Relaxed structures from a DFT study of atomic O adsorbed on Ir(111) precovered with 1.9 acac per nm²

They can include metastable forms and reference structures, such as a clean host or a free molecule. Learned potentials proposed many of the starting structures, and made any amorphous part.

A slab (C15H21Ir150O7), relaxed in rev-vdW-DF2 with the first 100 atoms held:
193
Lattice="13.643 0 0 -6.8215 11.8152 0 0 0 30" pbc="T T F"
Ir 1.364 0.788 6
Ir 4.093 0.788 6
Ir 6.821 0.788 6
Ir 9.55 0.788 6
Ir 12.279 0.788 6
Ir 0 3.151 6
Ir 2.729 3.151 6
Ir 5.457 3.151 6
Ir 8.186 3.151 6
Ir 10.914 3.151 6
Ir -1.364 5.514 6
Ir 1.364 5.514 6
Ir 4.093 5.514 6
Ir 6.822 5.514 6
Ir 9.55 5.514 6
Ir -2.729 7.877 6
Ir 0 7.877 6
Ir 2.729 7.877 6
Ir 5.457 7.877 6
Ir 8.186 7.877 6
Ir -4.093 10.24 6
Ir -1.364 10.24 6
Ir 1.364 10.24 6
Ir 4.093 10.24 6
Ir 6.822 10.24 6
Ir 0 0 8.228
Ir 2.729 0 8.228
Ir 5.457 0 8.228
Ir 8.186 0 8.228
Ir 10.914 0 8.228
Ir -1.364 2.363 8.228
Ir 1.364 2.363 8.228
Ir 4.093 2.363 8.228
Ir 6.822 2.363 8.228
Ir 9.55 2.363 8.228
Ir -2.729 4.726 8.228
Ir 0 4.726 8.228
Ir 2.729 4.726 8.228
Ir 5.457 4.726 8.228
Ir 8.186 4.726 8.228
Ir -4.093 7.089 8.228
Ir -1.364 7.089 8.228
Ir 1.364 7.089 8.228
Ir 4.093 7.089 8.228
Ir 6.821 7.089 8.228
Ir -5.457 9.452 8.228
Ir -2.729 9.452 8.228
Ir 0 9.452 8.228
Ir 2.729 9.452 8.228
Ir 5.457 9.452 8.228
Ir 0 1.575 10.456
Ir 2.729 1.575 10.456
Ir 5.457 1.575 10.456
Ir 8.186 1.575 10.456
Ir 10.914 1.575 10.456
Ir -1.364 3.938 10.456
Ir 1.364 3.938 10.456
Ir 4.093 3.938 10.456
Ir 6.822 3.938 10.456
Ir 9.55 3.938 10.456
Ir -2.729 6.301 10.456
Ir 0 6.301 10.456
Ir 2.729 6.301 10.456
Ir 5.457 6.301 10.456
Ir 8.186 6.301 10.456
Ir -4.093 8.665 10.456
Ir -1.364 8.665 10.456
Ir 1.364 8.665 10.456
Ir 4.093 8.665 10.456
Ir 6.821 8.665 10.456
Ir -5.457 11.027 10.456
Ir -2.729 11.027 10.456
Ir 0 11.027 10.456
Ir 2.729 11.027 10.456
Ir 5.457 11.027 10.456
Ir 1.364 0.788 12.684
Ir 4.093 0.788 12.684
Ir 6.821 0.788 12.684
Ir 9.55 0.788 12.684
Ir 12.279 0.788 12.684
Ir 0 3.151 12.684
Ir 2.729 3.151 12.684
Ir 5.457 3.151 12.684
Ir 8.186 3.151 12.684
Ir 10.914 3.151 12.684
Ir -1.364 5.514 12.684
Ir 1.364 5.514 12.684
Ir 4.093 5.514 12.684
Ir 6.822 5.514 12.684
Ir 9.55 5.514 12.684
Ir -2.729 7.877 12.684
Ir 0 7.877 12.684
Ir 2.729 7.877 12.684
Ir 5.457 7.877 12.684
Ir 8.186 7.877 12.684
Ir -4.093 10.24 12.684
Ir -1.364 10.24 12.684
Ir 1.364 10.24 12.684
Ir 4.093 10.24 12.684
Ir 6.822 10.24 12.684
Ir 8.19 0.005 14.908
Ir 10.903 0.01 14.907
Ir 1.36 2.348 14.903
Ir 12.273 2.349 14.928
Ir 4.088 2.353 14.892
Ir 6.832 2.36 14.91
Ir 9.555 2.356 14.914
Ir -2.718 4.732 14.89
Ir 0.016 4.729 14.929
Ir 2.717 4.705 14.909
Ir 5.461 4.737 14.908
Ir 8.193 4.723 14.879
Ir -4.084 7.106 14.912
Ir -1.37 7.095 14.902
Ir 1.346 7.081 14.921
Ir 4.091 7.09 14.883
Ir 6.824 7.091 14.88
Ir -2.736 9.45 14.916
Ir -0.004 9.466 14.927
Ir 2.73 9.452 14.913
Ir 5.456 9.453 14.881
Ir -6.818 11.81 14.91
Ir -4.109 11.807 14.911
Ir -1.345 11.805 14.913
Ir 8.185 9.449 14.964
Ir -1.372 3.92 17.045
Ir -0.002 1.559 17.137
Ir 5.453 1.579 17.07
Ir 10.919 1.564 17.134
Ir 1.401 3.946 17.112
Ir 4.141 3.953 17.058
Ir 6.827 3.957 17.072
Ir 9.546 3.963 17.066
Ir 0.018 6.279 17.128
Ir 2.728 6.289 17.061
Ir 8.218 6.261 17.071
Ir -4.122 8.63 17.129
Ir 1.388 8.63 17.053
Ir -1.379 8.668 17.134
Ir 4.067 8.672 17.147
Ir 6.803 8.651 17.119
Ir -5.454 11.014 17.131
Ir -0.029 11.015 17.135
Ir 5.425 11.032 17.056
Ir -2.716 11.076 17.058
Ir 2.743 1.589 17.191
Ir 8.185 1.614 17.174
Ir -2.717 6.276 17.178
Ir 5.467 6.267 17.154
Ir 2.709 11.005 17.169
O 5.443 7.869 18.45
C 1.988 2.2 19.131
O 1.819 3.563 19.051
O -0.575 6.047 19.051
C -1.829 6.616 19.128
O 0.563 10.792 19.065
C 1.837 11.321 19.127
C 8.503 1.06 19.209
C 0.562 1.57 19.189
C -1.638 8.156 19.187
O -3.933 8.841 19.223
O -5.726 11.05 19.223
O 10.802 1.746 19.252
H -0.097 2.257 19.744
H -0.709 8.39 19.729
C -2.772 8.891 19.727
C 0.529 0.229 19.761
H 7.591 1.276 19.788
C 9.658 1.73 19.795
H 3.904 2.352 20.106
H -2.679 4.893 20.085
H 2.647 9.567 20.084
C -2.639 5.979 20.244
C 2.632 10.655 20.239
H 3.125 0.756 20.297
C 2.944 1.839 20.258
H -3.665 6.371 20.273
H 3.67 11.014 20.262
H -1.81 10.484 20.733
H 12.456 0.369 21.001
H 8.81 3.242 21.017
C -2.587 9.729 20.954
C 9.523 2.406 21.124
C 6.669 11.812 21.073
H 2.517 2.176 21.221
H -2.142 6.175 21.214
H -3.525 10.219 21.239
H 2.151 10.863 21.214
H 6.672 10.747 21.335
H 10.487 2.796 21.471
H -2.203 9.114 21.783
H 0.342 0.587 21.863
H 9.094 1.715 21.867

A slab (C15H21Ir150O7), relaxed in rev-vdW-DF2 with the first 100 atoms held:
193
Lattice="13.643 0 0 -6.8215 11.8152 0 0 0 30" pbc="T T F"
Ir 1.364 0.788 6
Ir 4.093 0.788 6
Ir 6.821 0.788 6
Ir 9.55 0.788 6
Ir 12.279 0.788 6
Ir 0 3.151 6
Ir 2.729 3.151 6
Ir 5.457 3.151 6
Ir 8.186 3.151 6
Ir 10.914 3.151 6
Ir -1.364 5.514 6
Ir 1.364 5.514 6
Ir 4.093 5.514 6
Ir 6.822 5.514 6
Ir 9.55 5.514 6
Ir -2.729 7.877 6
Ir 0 7.877 6
Ir 2.729 7.877 6
Ir 5.457 7.877 6
Ir 8.186 7.877 6
Ir -4.093 10.24 6
Ir -1.364 10.24 6
Ir 1.364 10.24 6
Ir 4.093 10.24 6
Ir 6.822 10.24 6
Ir 0 0 8.228
Ir 2.729 0 8.228
Ir 5.457 0 8.228
Ir 8.186 0 8.228
Ir 10.914 0 8.228
Ir -1.364 2.363 8.228
Ir 1.364 2.363 8.228
Ir 4.093 2.363 8.228
Ir 6.822 2.363 8.228
Ir 9.55 2.363 8.228
Ir -2.729 4.726 8.228
Ir 0 4.726 8.228
Ir 2.729 4.726 8.228
Ir 5.457 4.726 8.228
Ir 8.186 4.726 8.228
Ir -4.093 7.089 8.228
Ir -1.364 7.089 8.228
Ir 1.364 7.089 8.228
Ir 4.093 7.089 8.228
Ir 6.821 7.089 8.228
Ir -5.457 9.452 8.228
Ir -2.729 9.452 8.228
Ir 0 9.452 8.228
Ir 2.729 9.452 8.228
Ir 5.457 9.452 8.228
Ir 0 1.575 10.456
Ir 2.729 1.575 10.456
Ir 5.457 1.575 10.456
Ir 8.186 1.575 10.456
Ir 10.914 1.575 10.456
Ir -1.364 3.938 10.456
Ir 1.364 3.938 10.456
Ir 4.093 3.938 10.456
Ir 6.822 3.938 10.456
Ir 9.55 3.938 10.456
Ir -2.729 6.301 10.456
Ir 0 6.301 10.456
Ir 2.729 6.301 10.456
Ir 5.457 6.301 10.456
Ir 8.186 6.301 10.456
Ir -4.093 8.665 10.456
Ir -1.364 8.665 10.456
Ir 1.364 8.665 10.456
Ir 4.093 8.665 10.456
Ir 6.821 8.665 10.456
Ir -5.457 11.027 10.456
Ir -2.729 11.027 10.456
Ir 0 11.027 10.456
Ir 2.729 11.027 10.456
Ir 5.457 11.027 10.456
Ir 1.364 0.788 12.684
Ir 4.093 0.788 12.684
Ir 6.821 0.788 12.684
Ir 9.55 0.788 12.684
Ir 12.279 0.788 12.684
Ir 0 3.151 12.684
Ir 2.729 3.151 12.684
Ir 5.457 3.151 12.684
Ir 8.186 3.151 12.684
Ir 10.914 3.151 12.684
Ir -1.364 5.514 12.684
Ir 1.364 5.514 12.684
Ir 4.093 5.514 12.684
Ir 6.822 5.514 12.684
Ir 9.55 5.514 12.684
Ir -2.729 7.877 12.684
Ir 0 7.877 12.684
Ir 2.729 7.877 12.684
Ir 5.457 7.877 12.684
Ir 8.186 7.877 12.684
Ir -4.093 10.24 12.684
Ir -1.364 10.24 12.684
Ir 1.364 10.24 12.684
Ir 4.093 10.24 12.684
Ir 6.822 10.24 12.684
Ir 4.085 2.349 14.907
Ir -1.36 2.372 14.886
Ir 1.382 2.36 14.925
Ir 6.814 2.354 14.883
Ir 9.551 2.381 14.918
Ir 0.001 4.732 14.88
Ir 2.733 4.742 14.897
Ir 5.458 4.748 14.905
Ir 8.188 4.73 14.912
Ir 10.901 4.732 14.916
Ir -1.374 7.092 14.896
Ir 1.372 7.104 14.915
Ir 4.091 7.096 14.915
Ir 9.546 7.08 14.909
Ir -5.444 9.432 14.909
Ir -2.741 9.448 14.925
Ir 2.728 9.447 14.909
Ir 5.456 9.443 14.903
Ir 0.009 9.466 14.942
Ir -6.817 11.814 14.882
Ir -4.101 11.81 14.927
Ir -1.377 11.813 14.9
Ir 1.353 11.802 14.904
Ir 4.112 11.81 14.895
Ir 6.811 7.087 14.96
Ir 2.774 11.063 17.048
Ir -0.015 1.639 17.073
Ir 2.71 1.596 17.131
Ir 8.204 1.584 17.051
Ir 10.94 1.561 17.063
Ir 4.102 3.912 17.058
Ir 6.806 3.895 17.055
Ir 9.579 3.923 17.146
Ir -1.346 3.951 17.075
Ir 1.354 3.963 17.075
Ir 0.003 6.279 17.075
Ir 5.462 6.262 17.128
Ir 8.182 6.279 17.133
Ir 1.35 8.642 17.127
Ir -4.057 8.674 17.123
Ir -1.348 8.66 17.051
Ir 4.069 8.671 17.138
Ir 6.82 8.664 17.117
Ir -5.486 11.035 17.096
Ir -2.743 11.033 17.116
Ir 0.041 11.043 17.121
Ir 5.484 1.572 17.18
Ir -2.712 6.32 17.197
Ir 2.74 6.276 17.199
Ir 5.438 11.069 17.158
O 6.808 10.248 18.459
C 5.602 0.608 19.129
O 4.909 6.109 19.081
C 3.637 6.644 19.146
C -3.468 6.921 19.139
O -3.635 8.292 19.069
O -0.104 11.612 19.061
O 2.615 1.323 19.239
O 9.273 3.955 19.248
C 8.75 6.296 19.189
C 3.793 8.192 19.199
O 1.491 8.858 19.22
C -2.457 11.497 19.181
C 3.135 0.262 19.705
H 8.087 6.986 19.735
C 2.644 8.911 19.74
H -2.197 10.564 19.706
C 8.691 4.955 19.76
H 4.715 8.434 19.752
H 6.675 2.193 20.101
H 2.802 4.91 20.118
H -1.553 7.065 20.114
C 5.744 1.63 20.244
H 4.9 2.333 20.259
H -2.33 5.467 20.293
C 2.836 5.998 20.266
H 1.806 6.38 20.297
C -2.513 6.55 20.261
H -4.591 10.371 20.561
H 6.849 4.927 20.788
H 3.567 10.498 20.795
C -4.375 11.414 20.855
C 7.914 4.738 21.019
C 2.793 9.734 20.98
H 1.514 0.117 21.107
H 5.798 1.103 21.216
H 3.332 6.207 21.234
H -2.941 6.876 21.228
H 1.846 10.224 21.235
H 8.037 3.715 21.391
H -3.705 11.367 21.728
H 8.209 5.47 21.787
H 3.152 9.111 21.815

A slab (C15H21Ir150O7), relaxed in rev-vdW-DF2 with the first 100 atoms held:
193
Lattice="13.643 0 0 -6.8215 11.8152 0 0 0 30" pbc="T T F"
Ir 1.364 0.788 6
Ir 4.093 0.788 6
Ir 6.821 0.788 6
Ir 9.55 0.788 6
Ir 12.279 0.788 6
Ir 0 3.151 6
Ir 2.729 3.151 6
Ir 5.457 3.151 6
Ir 8.186 3.151 6
Ir 10.914 3.151 6
Ir -1.364 5.514 6
Ir 1.364 5.514 6
Ir 4.093 5.514 6
Ir 6.822 5.514 6
Ir 9.55 5.514 6
Ir -2.729 7.877 6
Ir 0 7.877 6
Ir 2.729 7.877 6
Ir 5.457 7.877 6
Ir 8.186 7.877 6
Ir -4.093 10.24 6
Ir -1.364 10.24 6
Ir 1.364 10.24 6
Ir 4.093 10.24 6
Ir 6.822 10.24 6
Ir 0 0 8.228
Ir 2.729 0 8.228
Ir 5.457 0 8.228
Ir 8.186 0 8.228
Ir 10.914 0 8.228
Ir -1.364 2.363 8.228
Ir 1.364 2.363 8.228
Ir 4.093 2.363 8.228
Ir 6.822 2.363 8.228
Ir 9.55 2.363 8.228
Ir -2.729 4.726 8.228
Ir 0 4.726 8.228
Ir 2.729 4.726 8.228
Ir 5.457 4.726 8.228
Ir 8.186 4.726 8.228
Ir -4.093 7.089 8.228
Ir -1.364 7.089 8.228
Ir 1.364 7.089 8.228
Ir 4.093 7.089 8.228
Ir 6.821 7.089 8.228
Ir -5.457 9.452 8.228
Ir -2.729 9.452 8.228
Ir 0 9.452 8.228
Ir 2.729 9.452 8.228
Ir 5.457 9.452 8.228
Ir 0 1.575 10.456
Ir 2.729 1.575 10.456
Ir 5.457 1.575 10.456
Ir 8.186 1.575 10.456
Ir 10.914 1.575 10.456
Ir -1.364 3.938 10.456
Ir 1.364 3.938 10.456
Ir 4.093 3.938 10.456
Ir 6.822 3.938 10.456
Ir 9.55 3.938 10.456
Ir -2.729 6.301 10.456
Ir 0 6.301 10.456
Ir 2.729 6.301 10.456
Ir 5.457 6.301 10.456
Ir 8.186 6.301 10.456
Ir -4.093 8.665 10.456
Ir -1.364 8.665 10.456
Ir 1.364 8.665 10.456
Ir 4.093 8.665 10.456
Ir 6.821 8.665 10.456
Ir -5.457 11.027 10.456
Ir -2.729 11.027 10.456
Ir 0 11.027 10.456
Ir 2.729 11.027 10.456
Ir 5.457 11.027 10.456
Ir 1.364 0.788 12.684
Ir 4.093 0.788 12.684
Ir 6.821 0.788 12.684
Ir 9.55 0.788 12.684
Ir 12.279 0.788 12.684
Ir 0 3.151 12.684
Ir 2.729 3.151 12.684
Ir 5.457 3.151 12.684
Ir 8.186 3.151 12.684
Ir 10.914 3.151 12.684
Ir -1.364 5.514 12.684
Ir 1.364 5.514 12.684
Ir 4.093 5.514 12.684
Ir 6.822 5.514 12.684
Ir 9.55 5.514 12.684
Ir -2.729 7.877 12.684
Ir 0 7.877 12.684
Ir 2.729 7.877 12.684
Ir 5.457 7.877 12.684
Ir 8.186 7.877 12.684
Ir -4.093 10.24 12.684
Ir -1.364 10.24 12.684
Ir 1.364 10.24 12.684
Ir 4.093 10.24 12.684
Ir 6.822 10.24 12.684
Ir 5.463 0 14.897
Ir 8.175 -0.001 14.915
Ir -1.362 2.36 14.886
Ir 1.357 2.355 14.909
Ir 4.099 2.357 14.898
Ir 6.821 2.358 14.9
Ir 9.552 2.352 14.913
Ir 0.011 4.73 14.886
Ir 2.738 4.737 14.891
Ir 5.473 4.733 14.934
Ir 8.175 4.724 14.936
Ir 10.912 4.724 14.893
Ir -1.361 7.092 14.879
Ir 1.378 7.104 14.91
Ir 4.093 7.102 14.907
Ir 6.809 7.085 14.949
Ir 9.532 7.087 14.911
Ir -2.739 9.446 14.888
Ir 2.731 9.448 14.918
Ir 8.175 9.438 14.908
Ir 0.01 9.461 14.942
Ir -6.811 11.802 14.924
Ir -4.107 11.803 14.904
Ir 4.098 11.811 14.878
Ir 5.46 9.455 14.951
Ir -2.718 11.029 17.036
Ir 0.022 1.619 17.146
Ir 2.715 1.594 17.065
Ir 10.903 1.6 17.147
Ir 1.362 3.935 17.075
Ir 4.076 3.908 17.051
Ir 6.841 3.942 17.107
Ir 9.617 3.932 17.053
Ir -1.346 3.994 17.076
Ir -2.698 6.312 17.073
Ir 0.003 6.289 17.071
Ir 5.442 6.266 17.102
Ir 8.232 6.297 17.126
Ir -1.39 8.64 17.06
Ir 1.336 8.638 17.13
Ir 4.073 8.709 17.149
Ir 6.823 8.664 17.144
Ir -5.41 11.046 17.126
Ir 0.008 11.025 17.132
Ir 2.721 11.049 17.062
Ir 5.452 11.029 17.143
Ir 5.429 1.558 17.152
Ir 8.198 1.588 17.167
Ir 2.742 6.281 17.184
Ir -4.073 8.686 17.184
O 12.284 0.802 18.447
O 7.292 3.555 19.036
C 7.461 2.191 19.119
O 4.929 6.138 19.057
C 3.64 6.635 19.125
C -4.798 9.276 19.13
O -4.984 10.638 19.072
C 6.032 1.568 19.193
O 8.031 6.301 19.2
C 3.766 8.191 19.196
C 7.422 8.612 19.194
O 1.456 8.808 19.224
O -0.269 11.047 19.233
C 6.004 0.233 19.776
H 5.392 2.263 19.76
C 7.504 7.277 19.796
H 4.668 8.443 19.775
C 2.595 8.846 19.765
H 6.778 9.281 19.79
H -2.841 9.393 20.018
H 9.38 2.343 20.09
H 2.861 4.874 20.09
C 8.42 1.832 20.244
C 2.864 5.962 20.246
C -3.806 8.911 20.225
H 8.601 0.749 20.282
H 1.823 6.311 20.286
H -3.64 7.826 20.28
H 4.235 0.142 20.932
H 3.413 10.41 20.94
C 5.321 0.014 21.089
C 2.707 9.572 21.071
H 7.995 2.167 21.209
H 3.357 6.173 21.215
C 7.075 7.047 21.211
H -4.181 9.276 21.2
H 6.003 7.281 21.301
H 1.73 9.96 21.385
H 7.244 6.002 21.493
H -1.311 10.817 21.468
H 5.634 0.772 21.823
H 3.129 8.914 21.846
H 7.619 7.726 21.887

A slab (C15H21Ir150O7), relaxed in rev-vdW-DF2 with the first 100 atoms held:
193
Lattice="13.643 0 0 -6.8215 11.8152 0 0 0 30" pbc="T T F"
Ir 1.364 0.788 6
Ir 4.093 0.788 6
Ir 6.821 0.788 6
Ir 9.55 0.788 6
Ir 12.279 0.788 6
Ir 0 3.151 6
Ir 2.729 3.151 6
Ir 5.457 3.151 6
Ir 8.186 3.151 6
Ir 10.914 3.151 6
Ir -1.364 5.514 6
Ir 1.364 5.514 6
Ir 4.093 5.514 6
Ir 6.822 5.514 6
Ir 9.55 5.514 6
Ir -2.729 7.877 6
Ir 0 7.877 6
Ir 2.729 7.877 6
Ir 5.457 7.877 6
Ir 8.186 7.877 6
Ir -4.093 10.24 6
Ir -1.364 10.24 6
Ir 1.364 10.24 6
Ir 4.093 10.24 6
Ir 6.822 10.24 6
Ir 0 0 8.228
Ir 2.729 0 8.228
Ir 5.457 0 8.228
Ir 8.186 0 8.228
Ir 10.914 0 8.228
Ir -1.364 2.363 8.228
Ir 1.364 2.363 8.228
Ir 4.093 2.363 8.228
Ir 6.822 2.363 8.228
Ir 9.55 2.363 8.228
Ir -2.729 4.726 8.228
Ir 0 4.726 8.228
Ir 2.729 4.726 8.228
Ir 5.457 4.726 8.228
Ir 8.186 4.726 8.228
Ir -4.093 7.089 8.228
Ir -1.364 7.089 8.228
Ir 1.364 7.089 8.228
Ir 4.093 7.089 8.228
Ir 6.821 7.089 8.228
Ir -5.457 9.452 8.228
Ir -2.729 9.452 8.228
Ir 0 9.452 8.228
Ir 2.729 9.452 8.228
Ir 5.457 9.452 8.228
Ir 0 1.575 10.456
Ir 2.729 1.575 10.456
Ir 5.457 1.575 10.456
Ir 8.186 1.575 10.456
Ir 10.914 1.575 10.456
Ir -1.364 3.938 10.456
Ir 1.364 3.938 10.456
Ir 4.093 3.938 10.456
Ir 6.822 3.938 10.456
Ir 9.55 3.938 10.456
Ir -2.729 6.301 10.456
Ir 0 6.301 10.456
Ir 2.729 6.301 10.456
Ir 5.457 6.301 10.456
Ir 8.186 6.301 10.456
Ir -4.093 8.665 10.456
Ir -1.364 8.665 10.456
Ir 1.364 8.665 10.456
Ir 4.093 8.665 10.456
Ir 6.821 8.665 10.456
Ir -5.457 11.027 10.456
Ir -2.729 11.027 10.456
Ir 0 11.027 10.456
Ir 2.729 11.027 10.456
Ir 5.457 11.027 10.456
Ir 1.364 0.788 12.684
Ir 4.093 0.788 12.684
Ir 6.821 0.788 12.684
Ir 9.55 0.788 12.684
Ir 12.279 0.788 12.684
Ir 0 3.151 12.684
Ir 2.729 3.151 12.684
Ir 5.457 3.151 12.684
Ir 8.186 3.151 12.684
Ir 10.914 3.151 12.684
Ir -1.364 5.514 12.684
Ir 1.364 5.514 12.684
Ir 4.093 5.514 12.684
Ir 6.822 5.514 12.684
Ir 9.55 5.514 12.684
Ir -2.729 7.877 12.684
Ir 0 7.877 12.684
Ir 2.729 7.877 12.684
Ir 5.457 7.877 12.684
Ir 8.186 7.877 12.684
Ir -4.093 10.24 12.684
Ir -1.364 10.24 12.684
Ir 1.364 10.24 12.684
Ir 4.093 10.24 12.684
Ir 6.822 10.24 12.684
Ir 0.001 0.003 14.911
Ir 2.725 0.002 14.877
Ir 5.444 0 14.922
Ir 8.196 0.012 14.94
Ir 10.904 0.004 14.939
Ir 9.553 2.348 14.934
Ir -1.361 2.369 14.904
Ir 1.355 2.378 14.914
Ir 4.094 2.368 14.913
Ir 6.811 2.36 14.906
Ir -2.72 4.725 14.904
Ir 0.007 4.723 14.911
Ir 5.448 4.71 14.912
Ir 8.184 4.714 14.892
Ir -4.089 7.102 14.909
Ir -1.356 7.089 14.881
Ir 1.384 7.087 14.914
Ir 4.087 7.085 14.911
Ir 6.821 7.079 14.88
Ir 2.732 9.446 14.905
Ir 5.449 9.447 14.905
Ir -2.73 9.457 14.888
Ir 0.012 9.457 14.892
Ir 8.183 9.454 14.889
Ir 2.728 4.726 14.969
Ir 2.706 1.57 17.057
Ir 8.209 1.598 17.11
Ir 10.915 1.56 17.114
Ir 1.358 3.918 17.128
Ir 4.118 3.953 17.126
Ir 9.573 3.967 17.051
Ir -2.731 6.333 17.071
Ir -0.027 6.341 17.064
Ir 2.709 6.316 17.125
Ir 5.511 6.296 17.063
Ir 8.199 6.309 17.075
Ir -1.338 8.647 17.072
Ir 6.806 8.623 17.071
Ir -5.489 11.03 17.144
Ir -0.052 11.02 17.05
Ir 2.705 11.029 17.116
Ir 5.487 10.984 17.053
Ir -0.007 1.554 17.167
Ir 5.424 1.556 17.151
Ir 6.844 3.944 17.181
Ir -1.366 3.983 17.165
Ir -4.096 8.626 17.154
Ir 4.122 8.649 17.168
Ir 1.352 8.685 17.18
Ir -2.727 11.028 17.151
O -4.106 10.237 18.444
O 11.484 1.335 19.038
O 8.105 2.17 19.044
O 2.241 10.658 19.047
C -0.897 1.878 19.121
C 7.005 2.994 19.126
C 2.076 9.293 19.127
C 5.751 2.068 19.198
C -1.073 3.427 19.201
O 4.026 3.723 19.215
O 1.219 4.104 19.214
O 2.946 6.344 19.212
C 3.505 8.668 19.205
H 6.022 1.165 19.766
C 4.573 2.716 19.752
H -1.989 3.636 19.777
C 0.08 4.113 19.764
C 3.523 7.324 19.764
H 4.146 9.354 19.781
H -0.059 0.141 20.083
H 8.089 4.585 20.092
H 0.152 9.437 20.087
C -0.104 1.227 20.243
C 1.115 8.932 20.249
H 0.923 1.616 20.285
C 7.17 4.003 20.251
H 6.319 4.697 20.295
H 0.939 7.848 20.291
H 3.621 1.187 20.867
H 5.284 7.279 20.945
C 3.975 2.22 21.032
H -0.766 5.652 20.952
C -0.036 4.833 21.072
C 4.209 7.062 21.069
H -0.61 1.42 21.208
H 7.257 3.465 21.214
H 1.533 9.275 21.214
H 3.133 2.851 21.339
H 0.933 5.247 21.375
H 4.079 6.016 21.373
H 4.738 2.172 21.825
H -0.434 4.162 21.849
H 3.834 7.745 21.848
